Relaxed point defects in Ca2Ge7O16 (P-4b2)

Each is one defect in a periodic cell, named by the atoms that it adds and removes. Nearby atoms may have rearranged, and its site needn't be the most stable one. Unless it was free, the lattice is the bulk crystal's, which may come from another functional.

N in place of one O atom (Ca8Ge28NO63, charge +1), loosely relaxed in r2SCAN:
100
Lattice="0 0 9.3027 11.3725 0 0 0 11.3725 0" pbc="T T T"
Ge 7.24 1.487 0.015
Ca 3.892 1.898 0.026
Ge 9.829 7.131 0.004
Ca 7.527 9.439 0.061
Ca 9.645 3.71 0.233
O 1.94 2.663 0.971
O 2.489 5.347 0.986
O 0.017 6.808 1.032
O 3.177 11.113 1.037
O 8.173 0.237 1.063
O 7.664 2.986 1.093
O 8.913 5.955 1.141
O 3.688 8.393 1.079
O 9.448 8.648 1.085
O 5.737 1.318 1.19
O 5.631 10.008 1.208
O 10.606 1.494 1.445
O 4.918 4.027 1.482
O 6.494 7.359 1.526
O 0.799 9.705 1.548
O 11.286 4.227 1.99
Ge 0.783 2.025 2.177
Ge 4.945 7.902 2.244
Ge 6.443 3.518 2.266
Ge 3.614 4.95 2.309
Ge 10.619 9.233 2.27
Ge 9.258 0.714 2.368
Ge 7.773 6.446 2.404
Ge 2.153 10.571 2.365
Ge 5.697 11.359 2.355
Ge 11.291 5.994 2.566
O 4.196 6.458 3.012
O 1.562 0.726 3.088
O 7.202 4.913 3.103
O 9.839 10.577 3.133
N 0.211 3.416 3.246
O 4.33 0.006 3.481
O 3.05 3.789 3.517
O 1.395 5.853 3.514
O 11.029 7.979 3.486
O 7.039 11.351 3.506
O 8.735 1.909 3.569
O 6.008 2.459 3.612
O 8.278 7.622 3.643
O 5.372 8.906 3.638
O 2.661 9.413 3.596
O 9.949 5.708 3.661
Ge 1.519 4.248 4.522
Ge 7.229 1.492 4.657
Ca 3.841 1.925 4.658
Ca 9.487 3.765 4.694
Ca 7.507 9.474 4.718
Ge 4.15 9.884 4.668
Ge 9.741 7.186 4.757
Ca 1.815 7.658 4.806
O 1.831 2.649 5.509
O 2.497 5.398 5.642
O 8.177 0.276 5.718
O 7.655 2.984 5.747
O 9.437 8.745 5.723
O 3.176 11.119 5.678
O 5.715 1.341 5.828
O 0.033 4.298 5.835
O 8.836 5.954 5.815
O 3.717 8.392 5.75
O 11.291 6.991 5.859
O 5.639 10.035 5.868
O 4.944 4.049 6.097
O 10.525 1.687 6.186
O 6.463 7.343 6.207
O 0.786 9.741 6.195
Ge 0.707 2.247 6.837
Ge 6.433 3.497 6.921
Ge 3.634 4.96 6.9
Ge 4.928 7.878 6.927
Ge 5.703 0.021 7.006
Ge 9.24 0.763 7.045
Ge 11.325 5.635 7.002
Ge 10.625 9.238 6.957
Ge 2.1 10.686 7.007
Ge 7.714 6.406 7.087
O 1.525 0.863 7.665
O 4.128 6.461 7.71
O 7.11 4.909 7.797
O 9.847 10.626 7.772
O 4.344 0.017 8.139
O 3.124 3.701 8.075
O 1.378 5.662 8.076
O 10.042 5.579 8.222
O 2.621 9.493 8.225
O 7.055 11.349 8.151
O 8.738 1.946 8.276
O 6 2.426 8.26
O 0.329 3.266 8.293
O 8.324 7.572 8.277
O 11.039 8.118 8.259
O 5.36 8.895 8.3
Ge 1.721 4.146 9.146
Ca 1.868 7.567 9.26
Ge 4.128 9.887 9.295

N in place of one O atom (Ca8Ge28NO63, charge +3), loosely relaxed in r2SCAN:
100
Lattice="0 0 9.3027 11.3725 0 0 0 11.3725 0" pbc="T T T"
Ge 7.189 1.473 0.016
Ca 3.806 1.931 0.015
Ge 4.145 9.918 0.005
Ca 1.698 7.881 0.109
Ca 7.516 9.417 0.052
Ca 9.538 3.708 0.225
N 0.733 3.502 0.255
O 1.568 2.538 0.941
O 8.132 0.216 1.048
O 0.015 6.543 0.981
O 3.145 11.146 1.037
O 7.626 2.954 1.118
O 2.671 5.667 1.083
O 8.864 5.916 1.127
O 3.671 8.44 1.104
O 9.477 8.59 1.073
O 5.676 1.333 1.186
O 5.63 10.024 1.215
O 4.874 4.035 1.526
O 6.469 7.384 1.507
O 10.438 1.592 1.633
O 0.79 9.712 1.555
Ge 10.576 9.298 2.244
Ge 6.412 3.5 2.284
Ge 4.94 7.945 2.252
Ge 5.698 0.007 2.355
Ge 0.589 2 2.409
Ge 3.684 5.023 2.427
Ge 7.707 6.424 2.372
Ge 2.159 10.601 2.383
Ge 9.067 0.702 2.452
Ge 11.289 6.253 2.685
O 7.12 4.928 3.104
O 4.238 6.526 3.145
O 1.528 0.719 3.156
O 9.788 10.577 3.154
O 11.03 7.975 3.41
O 4.338 0.017 3.484
O 7.095 0.014 3.464
O 0.274 3.32 3.525
O 2.987 3.757 3.461
O 1.376 5.758 3.488
O 8.702 1.956 3.638
O 5.993 2.443 3.633
O 9.964 5.633 3.627
O 8.277 7.586 3.613
O 5.388 8.952 3.634
O 2.65 9.423 3.598
Ge 1.556 4.199 4.602
Ge 7.224 1.511 4.703
Ca 3.885 1.926 4.659
Ca 7.503 9.479 4.706
Ge 4.151 9.899 4.66
Ca 9.58 3.707 4.802
Ge 9.656 7.142 4.764
Ca 1.89 7.624 4.81
O 1.956 2.667 5.641
O 2.59 5.409 5.575
O 8.195 0.266 5.715
O 11.274 6.994 5.734
O 3.721 8.417 5.749
O 9.424 8.724 5.7
O 3.188 11.129 5.674
O 5.729 1.323 5.848
O 7.695 2.972 5.788
O 8.847 5.906 5.839
O 5.636 10.017 5.886
O 5.013 3.974 6.016
O 0.14 4.301 5.961
O 10.545 1.689 6.21
O 6.519 7.406 6.158
O 0.787 9.705 6.204
Ge 0.759 2.154 6.846
Ge 3.806 5.008 6.766
Ge 6.465 3.467 6.945
Ge 4.986 7.96 6.892
Ge 10.601 9.24 6.94
Ge 5.693 0.003 7.024
Ge 11.304 5.752 6.971
Ge 2.119 10.649 6.986
Ge 9.224 0.762 7.062
Ge 7.674 6.397 7.071
O 4.313 6.45 7.624
O 1.563 0.809 7.7
O 7.094 4.906 7.805
O 9.856 10.626 7.776
O 1.427 6.032 7.94
O 3.175 3.888 8.07
O 4.341 0.047 8.162
O 10.087 5.529 8.215
O 10.987 8.069 8.223
O 2.656 9.498 8.219
O 7.05 11.343 8.152
O 8.691 1.947 8.277
O 5.954 2.436 8.278
O 8.313 7.532 8.27
O 5.375 8.924 8.311
O 0.133 2.976 8.406
Ge 1.999 4.787 9.047
Ge 9.79 7.065 9.291

N in place of one O atom (Ca8Ge28NO63, charge +2, atomic moments summing to 0.7 μB), loosely relaxed in r2SCAN:
100
Lattice="0 0 9.3027 11.3725 0 0 0 11.3725 0" pbc="T T T"
Ge 7.241 1.476 0.011
Ca 3.914 1.901 0.017
Ge 9.821 7.123 0
Ca 7.518 9.432 0.062
Ca 9.599 3.725 0.184
O 1.926 2.652 0.896
O 2.434 5.323 1
O 0.01 6.747 1.015
O 3.177 11.12 1.031
O 8.177 0.225 1.051
O 7.663 2.975 1.095
O 8.904 5.945 1.135
O 3.677 8.405 1.084
O 9.446 8.635 1.087
O 5.742 1.316 1.193
O 5.628 10.008 1.213
O 10.548 1.539 1.436
O 4.887 3.994 1.491
O 6.485 7.361 1.514
O 0.812 9.678 1.528
Ge 0.792 1.93 2.044
O 11.295 4.24 2.077
Ge 4.937 7.896 2.239
Ge 10.619 9.25 2.246
Ge 6.433 3.509 2.26
Ge 3.595 4.942 2.3
Ge 9.214 0.716 2.38
Ge 7.752 6.439 2.389
Ge 2.172 10.537 2.351
Ge 5.697 11.358 2.356
Ge 11.292 6.131 2.636
O 1.536 0.699 3.049
O 4.188 6.443 2.996
N 0.373 3.451 3.095
O 7.189 4.908 3.095
O 9.873 10.599 3.123
O 11.028 7.964 3.449
O 4.332 0.003 3.483
O 2.991 3.783 3.511
O 7.065 11.363 3.484
O 8.753 1.932 3.586
O 6.008 2.457 3.615
O 1.395 5.869 3.553
O 8.267 7.611 3.635
O 5.366 8.897 3.635
O 2.66 9.404 3.602
O 9.944 5.703 3.671
Ge 1.565 4.31 4.611
Ge 7.226 1.493 4.661
Ca 3.845 1.923 4.66
Ca 9.415 3.81 4.746
Ca 7.496 9.475 4.705
Ge 4.155 9.881 4.67
Ge 9.689 7.173 4.779
Ca 1.807 7.695 4.858
O 1.836 2.68 5.532
O 8.179 0.272 5.705
O 2.552 5.448 5.668
O 9.424 8.749 5.713
O 3.171 11.121 5.67
O 5.714 1.336 5.827
O 7.652 2.972 5.765
O 0.032 4.351 5.768
O 8.799 5.938 5.821
O 3.719 8.401 5.761
O 11.258 7.01 5.855
O 5.641 10.034 5.866
O 4.977 4.068 6.086
O 10.516 1.709 6.173
O 6.455 7.328 6.212
O 0.791 9.716 6.192
Ge 0.708 2.209 6.838
Ge 6.438 3.492 6.938
Ge 3.696 4.987 6.914
Ge 4.936 7.896 6.935
Ge 5.707 0.016 7.007
Ge 9.235 0.76 7.034
Ge 11.319 5.65 6.993
Ge 10.62 9.229 6.951
Ge 2.106 10.666 7.001
Ge 7.691 6.397 7.11
O 1.512 0.837 7.667
O 4.158 6.477 7.742
O 7.128 4.888 7.831
O 9.87 10.636 7.756
O 1.381 5.683 8.048
O 4.344 0.018 8.135
O 3.163 3.717 8.064
O 7.061 11.345 8.146
O 0.331 3.298 8.242
O 10.034 5.578 8.201
O 2.629 9.486 8.224
O 8.735 1.944 8.266
O 5.997 2.417 8.263
O 8.323 7.572 8.274
O 11.033 8.117 8.264
O 5.372 8.91 8.304
Ge 1.742 4.164 9.08
Ca 1.855 7.581 9.268
Ge 4.134 9.892 9.294

N in place of one O atom (Ca8Ge28NO63, atomic moments summing to 0.7 μB), loosely relaxed in r2SCAN:
100
Lattice="0 0 9.3027 11.3725 0 0 0 11.3725 0" pbc="T T T"
Ca 3.809 1.882 0.011
Ge 9.854 7.203 0.007
Ca 1.87 7.565 0.02
Ca 7.543 9.467 0.013
Ge 4.155 9.854 0.004
O 8.162 0.262 1.037
O 2.542 5.402 1.015
O 8.889 5.973 1.037
O 3.193 11.081 1.048
O 1.913 2.65 1.065
O 7.641 2.981 1.074
N 11.352 4.368 1.143
O 3.736 8.355 1.083
O 9.41 8.693 1.089
O 5.695 1.326 1.171
O 11.352 7.048 1.2
O 5.661 10.016 1.183
O 10.588 1.531 1.542
O 4.93 4.076 1.531
O 6.491 7.298 1.541
O 0.775 9.774 1.558
Ge 0.736 2.086 2.27
Ge 6.451 3.532 2.27
Ge 4.958 7.843 2.27
Ge 10.617 9.217 2.283
Ge 5.684 11.364 2.331
Ge 9.215 0.72 2.38
Ge 3.592 4.953 2.354
Ge 0.001 5.706 2.372
Ge 7.834 6.435 2.378
Ge 2.133 10.611 2.382
O 1.579 0.761 3.126
O 7.291 4.894 3.094
O 4.168 6.458 3.099
O 9.771 10.571 3.116
O 7.037 0.009 3.474
O 0.299 3.267 3.519
O 1.359 5.731 3.505
O 10.017 5.727 3.508
O 4.346 11.369 3.487
O 8.708 1.937 3.575
O 5.988 2.478 3.612
O 3.034 3.764 3.554
O 8.339 7.63 3.593
O 11.069 8.181 3.641
O 5.4 8.902 3.615
O 2.674 9.421 3.581
Ca 3.825 1.898 4.648
Ca 9.482 3.822 4.631
Ge 1.538 4.198 4.62
Ge 7.21 1.513 4.654
Ge 9.839 7.211 4.676
Ca 1.845 7.606 4.702
Ca 7.562 9.498 4.658
Ge 4.17 9.857 4.654
O 8.166 0.282 5.69
O 1.931 2.669 5.666
O 7.634 3.015 5.726
O 2.494 5.4 5.69
O 8.884 5.971 5.711
O 3.74 8.36 5.733
O 9.412 8.706 5.748
O 3.207 11.083 5.692
O 5.702 1.343 5.83
O 0.015 4.363 5.775
O 5.673 10.029 5.828
O 11.341 7.047 5.861
O 10.59 1.592 6.16
O 4.895 4.078 6.203
O 6.466 7.279 6.199
O 0.798 9.757 6.195
Ge 0.75 2.144 6.886
Ge 6.426 3.528 6.926
Ge 4.937 7.826 6.929
Ge 10.637 9.217 6.931
Ge 9.254 0.735 7.005
Ge 3.545 4.939 7.033
Ge 0.016 5.668 6.973
Ge 7.807 6.425 7.032
Ge 2.141 10.626 7.024
Ge 5.675 11.37 6.982
O 1.578 0.787 7.728
O 9.818 10.596 7.747
O 7.268 4.889 7.757
O 4.123 6.457 7.758
O 1.376 5.691 8.107
O 4.327 11.363 8.133
O 7.012 11.353 8.138
O 8.696 1.911 8.211
O 0.295 3.228 8.198
O 3.012 3.724 8.215
O 10.068 5.69 8.153
O 8.356 7.615 8.23
O 2.657 9.429 8.235
O 5.981 2.464 8.265
O 11.08 8.183 8.292
O 5.382 8.89 8.268
Ca 9.433 3.797 9.234
Ge 7.203 1.484 9.298
Ge 1.521 4.178 9.292

One O vacancy (Ca8Ge28O63, charge +2), loosely relaxed in r2SCAN:
99
Lattice="0 0 9.3027 11.3725 0 0 0 11.3725 0" pbc="T T T"
Ge 7.219 1.463 0.019
Ge 4.139 9.891 0.014
Ca 3.865 1.911 0.062
Ca 9.493 3.76 0.054
Ca 7.521 9.418 0.071
O 1.879 2.812 1.019
O 2.483 5.394 0.983
O 11.371 6.515 0.959
O 3.187 11.132 1.047
O 8.209 0.239 1.051
O 7.654 2.963 1.104
O 8.843 5.929 1.064
O 3.678 8.401 1.1
O 9.491 8.594 1.079
O 5.729 1.309 1.201
O 5.634 10.01 1.223
O 10.563 1.745 1.499
O 4.881 4.001 1.509
O 6.474 7.366 1.528
O 0.845 9.69 1.512
Ge 0.766 2.156 2.241
Ge 10.637 9.31 2.205
Ge 9.263 0.796 2.34
Ge 6.423 3.501 2.272
Ge 3.578 4.936 2.323
Ge 4.924 7.883 2.261
Ge 7.747 6.423 2.368
Ge 2.159 10.615 2.374
Ge 5.678 11.357 2.373
Ge 11.332 6.287 2.672
O 1.52 0.774 3.049
O 4.168 6.443 3.033
O 7.189 4.905 3.092
O 9.918 10.661 3.073
O 0.299 3.36 3.445
O 11.064 8.004 3.411
O 4.303 0.009 3.493
O 3.006 3.751 3.52
O 1.411 5.791 3.483
O 7.029 11.337 3.512
O 8.727 1.915 3.588
O 6.007 2.445 3.626
O 9.97 5.683 3.572
O 8.298 7.609 3.598
O 5.341 8.899 3.65
O 2.62 9.443 3.618
Ge 1.536 4.196 4.596
Ge 7.233 1.472 4.664
Ca 3.861 1.928 4.692
Ca 9.519 3.745 4.675
Ca 7.477 9.454 4.721
Ge 4.13 9.891 4.683
Ge 9.682 7.152 4.764
Ca 1.878 7.63 4.826
O 2.534 5.402 5.628
O 8.195 0.247 5.707
O 1.912 2.676 5.662
O 7.687 2.957 5.749
O 9.443 8.733 5.693
O 3.168 11.129 5.705
O 0.043 4.333 5.792
O 8.788 5.914 5.756
O 11.278 6.992 5.787
O 3.715 8.402 5.774
O 5.733 1.337 5.854
O 5.626 10.03 5.88
O 4.99 4.05 6.08
O 10.555 1.674 6.226
O 6.465 7.328 6.203
O 0.794 9.725 6.218
Ge 0.734 2.2 6.908
Ge 6.456 3.458 6.918
Ge 3.69 4.964 6.88
Ge 4.943 7.891 6.937
Ge 5.691 0.009 7.026
Ge 9.242 0.737 7.039
Ge 11.354 5.657 6.963
Ge 10.624 9.217 6.952
Ge 2.107 10.669 7.038
Ge 7.708 6.378 7.075
O 4.172 6.453 7.706
O 1.523 0.826 7.752
O 7.193 4.852 7.801
O 9.841 10.596 7.772
O 1.404 5.723 8.025
O 3.173 3.732 8.086
O 10.023 5.592 8.12
O 4.336 0.024 8.16
O 8.329 7.574 8.235
O 2.639 9.476 8.244
O 7.046 11.328 8.165
O 8.714 1.921 8.258
O 5.991 2.424 8.275
O 0.344 3.33 8.281
O 11.046 8.083 8.255
O 5.37 8.898 8.316
Ge 1.763 4.224 9.087
Ge 9.811 7.088 9.266
Ca 1.858 7.591 9.285

One O vacancy (Ca8Ge28O63, charge -2), loosely relaxed in r2SCAN:
99
Lattice="0 0 9.3027 11.3725 0 0 0 11.3725 0" pbc="T T T"
Ca 3.867 1.901 0.039
Ge 1.477 4.123 0.03
Ge 9.808 7.2 0.032
Ge 4.289 9.864 0.042
O 8.287 0.343 0.934
O 7.642 3.056 1.041
O 2.468 5.367 1.042
O 8.882 5.884 1.009
O 1.915 2.634 1.084
O 0.024 6.996 1.099
O 3.805 8.344 1.066
O 5.776 1.371 1.162
O 11.358 4.342 1.174
O 9.181 8.479 1.195
O 5.865 9.953 1.165
O 3.694 11.154 1.264
O 4.884 4.084 1.522
O 6.419 7.132 1.517
O 10.658 1.425 1.718
Ge 10.633 9.356 2.13
Ge 6.436 3.555 2.249
Ge 2.079 10.575 2.226
Ge 5.543 11.339 2.244
Ge 11.352 5.714 2.307
Ge 7.851 6.432 2.342
Ge 4.971 7.795 2.291
Ge 9.153 0.69 2.446
Ge 0.808 2.053 2.381
Ge 3.546 4.931 2.375
O 7.282 4.896 3.083
O 4.074 6.458 3.108
O 1.85 0.866 3.191
O 9.511 10.509 3.207
O 7.016 0.125 3.329
O 9.991 5.706 3.438
O 8.645 2.025 3.528
O 1.308 5.704 3.485
O 5.901 2.561 3.608
O 0.289 3.219 3.621
O 2.998 3.759 3.589
O 8.242 7.568 3.643
O 11.012 8.162 3.568
O 5.431 8.845 3.625
O 2.739 9.449 3.598
O 4.516 11.365 3.678
Ca 7.634 9.613 4.472
Ge 7.134 1.56 4.58
Ca 3.714 1.826 4.615
Ca 9.464 3.841 4.617
Ge 9.824 7.248 4.609
Ca 1.821 7.648 4.608
Ge 1.491 4.199 4.651
Ge 4.191 9.83 4.664
O 8.141 0.346 5.615
O 7.587 3.052 5.68
O 2.458 5.419 5.693
O 8.926 5.979 5.688
O 9.383 8.724 5.723
O 5.667 1.396 5.826
O 1.919 2.703 5.759
O 11.35 4.393 5.805
O 3.729 8.351 5.785
O 5.742 10.009 5.812
O 3.249 11.057 5.778
O 11.348 7.111 5.877
O 10.591 1.557 6.175
O 4.871 4.157 6.241
O 6.392 7.131 6.196
O 0.806 9.763 6.248
Ge 5.698 0.007 6.926
Ge 0.725 2.118 6.935
Ge 6.405 3.547 6.907
Ge 10.613 9.203 6.91
Ge 9.185 0.748 6.982
Ge 11.365 5.721 6.969
Ge 7.82 6.404 6.998
Ge 4.933 7.784 6.952
Ge 3.477 4.945 7.061
Ge 2.155 10.615 7.079
O 7.31 4.868 7.74
O 9.754 10.592 7.703
O 1.576 0.778 7.777
O 4.012 6.482 7.81
O 7.077 0.06 8.051
O 1.353 5.634 8.111
O 10.041 5.713 8.131
O 8.704 1.997 8.153
O 2.987 3.713 8.246
O 8.335 7.609 8.18
O 5.431 8.871 8.248
O 4.418 11.368 8.151
O 5.978 2.506 8.265
O 0.255 3.184 8.26
O 11.032 8.229 8.324
O 2.671 9.518 8.381
Ca 7.687 9.558 9.206
Ge 7.239 1.54 9.281
Ca 9.487 3.83 9.271
Ca 1.955 7.504 9.27

One O vacancy (Ca8Ge28O63, charge -1, atomic moments summing to 0.8 μB), loosely relaxed in r2SCAN:
99
Lattice="0 0 9.3027 11.3725 0 0 0 11.3725 0" pbc="T T T"
Ca 3.787 1.846 0.019
Ge 1.465 4.114 0.009
Ge 9.877 7.264 0.02
Ge 4.201 9.85 0.034
O 8.196 0.33 0.997
O 2.472 5.345 1.016
O 8.918 5.991 1.028
O 1.889 2.63 1.08
O 7.617 3.044 1.067
O 11.339 4.362 1.147
O 0.072 7.036 1.103
O 3.776 8.318 1.068
O 9.368 8.658 1.128
O 3.363 11.082 1.142
O 5.699 1.354 1.172
O 5.75 10.002 1.168
O 6.442 7.175 1.546
O 4.898 4.127 1.557
O 10.62 1.439 1.654
Ge 10.708 9.386 2.214
Ge 0.764 2.05 2.346
Ge 6.427 3.566 2.28
Ge 0.001 5.723 2.286
Ge 4.95 7.788 2.292
Ge 2.009 10.524 2.296
Ge 5.656 11.358 2.299
Ge 9.153 0.719 2.441
Ge 3.513 4.926 2.384
Ge 7.856 6.437 2.373
O 1.745 0.794 3.145
O 7.324 4.892 3.103
O 4.046 6.461 3.114
O 9.598 10.541 3.186
O 7.057 0.092 3.406
O 1.342 5.656 3.447
O 10.035 5.734 3.444
O 8.657 2.014 3.565
O 5.928 2.533 3.623
O 0.267 3.194 3.605
O 2.991 3.716 3.573
O 8.317 7.619 3.605
O 11.076 8.19 3.561
O 5.437 8.845 3.616
O 2.727 9.415 3.584
O 4.456 11.344 3.575
Ge 7.157 1.568 4.644
Ca 3.735 1.809 4.611
Ca 9.447 3.871 4.604
Ge 1.484 4.155 4.641
Ge 9.875 7.258 4.614
Ca 1.901 7.56 4.593
Ca 7.643 9.583 4.55
Ge 4.2 9.821 4.647
O 8.15 0.34 5.663
O 1.912 2.663 5.733
O 7.595 3.059 5.725
O 2.469 5.376 5.67
O 8.93 6.011 5.682
O 9.436 8.733 5.72
O 3.254 11.05 5.733
O 5.663 1.36 5.822
O 11.345 4.357 5.798
O 0.019 7.065 5.811
O 3.757 8.334 5.754
O 5.735 10.007 5.809
O 10.591 1.536 6.199
O 6.435 7.153 6.243
O 0.784 9.834 6.209
O 4.906 4.185 6.254
Ge 0.728 2.109 6.937
Ge 11.355 5.707 6.941
Ge 10.63 9.262 6.921
Ge 5.68 11.361 6.945
Ge 9.193 0.758 7.026
Ge 6.423 3.587 6.954
Ge 7.875 6.432 7.04
Ge 4.943 7.785 6.955
Ge 2.164 10.62 7.048
Ge 3.48 4.933 7.054
O 1.612 0.783 7.773
O 7.359 4.888 7.781
O 3.996 6.485 7.791
O 9.741 10.595 7.753
O 7.039 0.051 8.091
O 1.339 5.607 8.081
O 10.032 5.754 8.111
O 4.37 11.346 8.138
O 8.689 1.986 8.206
O 2.977 3.693 8.227
O 8.374 7.664 8.21
O 5.96 2.513 8.276
O 0.239 3.172 8.258
O 11.104 8.222 8.269
O 5.401 8.878 8.264
O 2.648 9.455 8.3
Ca 1.997 7.448 9.202
Ge 7.198 1.542 9.297
Ca 9.443 3.876 9.258
Ca 7.632 9.553 9.263

One O vacancy (Ca8Ge28O63, charge +1, atomic moments summing to 0.7 μB), loosely relaxed in r2SCAN:
99
Lattice="0 0 9.3027 11.3725 0 0 0 11.3725 0" pbc="T T T"
Ge 7.195 1.499 0.007
Ca 3.84 1.895 0.032
Ca 9.488 3.771 0.041
Ge 9.833 7.139 0.026
Ca 7.545 9.454 0.04
Ca 1.787 7.644 0.056
O 8.18 0.281 1.034
O 1.891 2.797 1.035
O 2.448 5.388 1.015
O 3.184 11.111 1.038
O 7.621 3.003 1.087
O 8.853 5.913 1.062
O 3.706 8.379 1.076
O 9.434 8.646 1.106
O 5.703 1.319 1.184
O 11.33 6.828 1.157
O 5.647 10.019 1.195
O 10.54 1.758 1.473
O 4.873 4.049 1.533
O 0.8 9.686 1.506
O 6.473 7.309 1.553
Ge 0.743 2.134 2.222
Ge 9.249 0.795 2.332
Ge 6.415 3.531 2.284
Ge 11.317 5.48 2.349
Ge 4.931 7.857 2.259
Ge 10.621 9.239 2.281
Ge 2.112 10.6 2.338
Ge 3.543 4.935 2.36
Ge 7.798 6.421 2.395
Ge 5.68 11.359 2.355
O 1.505 0.763 3.034
O 9.913 10.687 3.047
O 7.203 4.909 3.121
O 4.091 6.469 3.056
O 4.326 0.013 3.496
O 0.277 3.318 3.464
O 3.011 3.724 3.546
O 1.336 5.68 3.463
O 10.004 5.687 3.534
O 7.039 11.339 3.49
O 8.72 1.942 3.572
O 5.997 2.446 3.614
O 8.336 7.616 3.596
O 11.059 8.191 3.623
O 5.346 8.899 3.626
O 2.628 9.458 3.583
Ge 7.233 1.474 4.647
Ge 1.538 4.198 4.627
Ca 1.852 7.577 4.623
Ca 3.863 1.913 4.698
Ca 9.492 3.801 4.7
Ge 9.849 7.207 4.658
Ca 7.505 9.437 4.709
Ge 4.12 9.88 4.658
O 2.539 5.406 5.637
O 8.199 0.255 5.689
O 1.903 2.661 5.661
O 7.67 2.964 5.735
O 8.92 5.972 5.742
O 3.7 8.371 5.727
O 3.175 11.113 5.705
O 5.734 1.312 5.833
O 0.05 4.333 5.838
O 11.367 7.03 5.821
O 9.414 8.695 5.752
O 5.624 10.003 5.861
O 4.974 4.035 6.08
O 10.549 1.669 6.241
O 6.51 7.364 6.166
O 0.75 9.807 6.224
Ge 0.725 2.201 6.916
Ge 6.465 3.502 6.912
Ge 3.693 4.975 6.89
Ge 4.961 7.9 6.885
Ge 9.221 0.739 7.044
Ge 11.365 5.702 6.977
Ge 7.792 6.437 7.017
Ge 10.607 9.227 6.956
Ge 2.099 10.669 7.035
Ge 5.686 11.359 7.001
O 7.237 4.902 7.729
O 4.249 6.446 7.683
O 1.562 0.847 7.755
O 9.802 10.604 7.788
O 3.162 3.749 8.098
O 1.402 5.737 8.074
O 7.042 11.359 8.139
O 4.343 0.018 8.151
O 8.689 1.949 8.239
O 10.081 5.625 8.188
O 2.639 9.471 8.235
O 5.977 2.471 8.264
O 0.341 3.304 8.303
O 8.343 7.579 8.261
O 11.045 8.129 8.279
O 5.378 8.905 8.278
Ge 1.74 4.221 9.101
Ge 4.148 9.874 9.301

One O vacancy (Ca8Ge28O63), relaxed in r2SCAN:
99
Lattice="0 0 9.3027 11.3725 0 0 0 11.3725 0" pbc="T T T"
Ge 7.22 1.519 0.025
Ca 9.508 3.815 -0.001
Ge 1.508 4.106 0.014
Ca 7.584 9.498 0.016
Ge 4.159 9.856 0.021
Ca 3.794 1.862 0.056
O 2.511 5.371 0.988
O 8.941 6.003 1.014
O 8.227 0.328 1.071
O 1.916 2.668 1.12
O 7.653 3.022 1.091
O 0.055 7.046 1.083
O 3.739 8.344 1.073
O 9.469 8.708 1.051
O 3.221 11.082 1.074
O 5.719 1.342 1.207
O 0.003 4.347 1.202
O 5.687 10.011 1.19
O 4.948 4.125 1.521
O 6.479 7.269 1.536
O 0.757 9.906 1.577
O 10.663 1.693 1.75
Ge 6.443 3.541 2.281
Ge 3.573 4.947 2.339
Ge 11.359 5.758 2.273
Ge 7.856 6.448 2.345
Ge 4.951 7.837 2.268
Ge 10.628 9.281 2.274
Ge 5.692 11.356 2.342
Ge 9.283 0.794 2.424
Ge 2.13 10.699 2.422
Ge 0.807 2.358 2.556
O 7.332 4.903 3.086
O 4.097 6.477 3.083
O 9.755 10.592 3.135
O 1.682 0.859 3.198
O 1.338 5.618 3.411
O 10.033 5.709 3.443
O 7.019 0.013 3.507
O 11.102 8.134 3.547
O 4.358 11.347 3.499
O 8.686 1.96 3.639
O 5.977 2.51 3.638
O 3.116 3.764 3.58
O 8.373 7.647 3.551
O 5.399 8.878 3.624
O 2.663 9.439 3.577
Ge 1.504 4.084 4.545
Ca 3.789 1.846 4.645
Ca 9.239 3.956 4.609
Ge 9.872 7.216 4.634
Ca 1.896 7.517 4.601
Ge 7.174 1.511 4.683
Ca 7.561 9.494 4.658
Ge 4.162 9.844 4.658
O 8.13 0.282 5.724
O 1.89 2.613 5.676
O 11.293 4.252 5.662
O 2.391 5.32 5.664
O 8.844 6.016 5.662
O 3.723 8.343 5.721
O 9.466 8.717 5.693
O 3.221 11.073 5.713
O 5.667 1.329 5.844
O 7.578 3.016 5.78
O 11.37 6.948 5.766
O 5.671 10.005 5.851
O 10.595 1.497 6.193
O 4.871 4.126 6.229
O 6.439 7.261 6.216
O 0.783 9.803 6.182
Ge 0.726 2.096 6.919
Ge 0.007 5.569 6.888
Ge 4.913 7.823 6.936
Ge 10.631 9.262 6.917
Ge 9.213 0.735 7.042
Ge 6.382 3.564 6.975
Ge 3.459 4.919 7.023
Ge 7.812 6.44 7.034
Ge 2.14 10.623 7.03
Ge 5.684 11.359 6.998
O 3.995 6.479 7.727
O 1.592 0.775 7.768
O 7.259 4.921 7.776
O 9.753 10.571 7.77
O 1.34 5.59 8.067
O 10.044 5.681 8.068
O 7.03 0.012 8.16
O 8.714 1.945 8.239
O 0.258 3.211 8.214
O 2.99 3.677 8.208
O 8.381 7.648 8.205
O 11.115 8.17 8.211
O 2.667 9.432 8.235
O 4.352 11.36 8.164
O 5.972 2.482 8.304
O 5.379 8.871 8.281
Ge 9.901 7.218 9.245
Ca 1.962 7.479 9.186
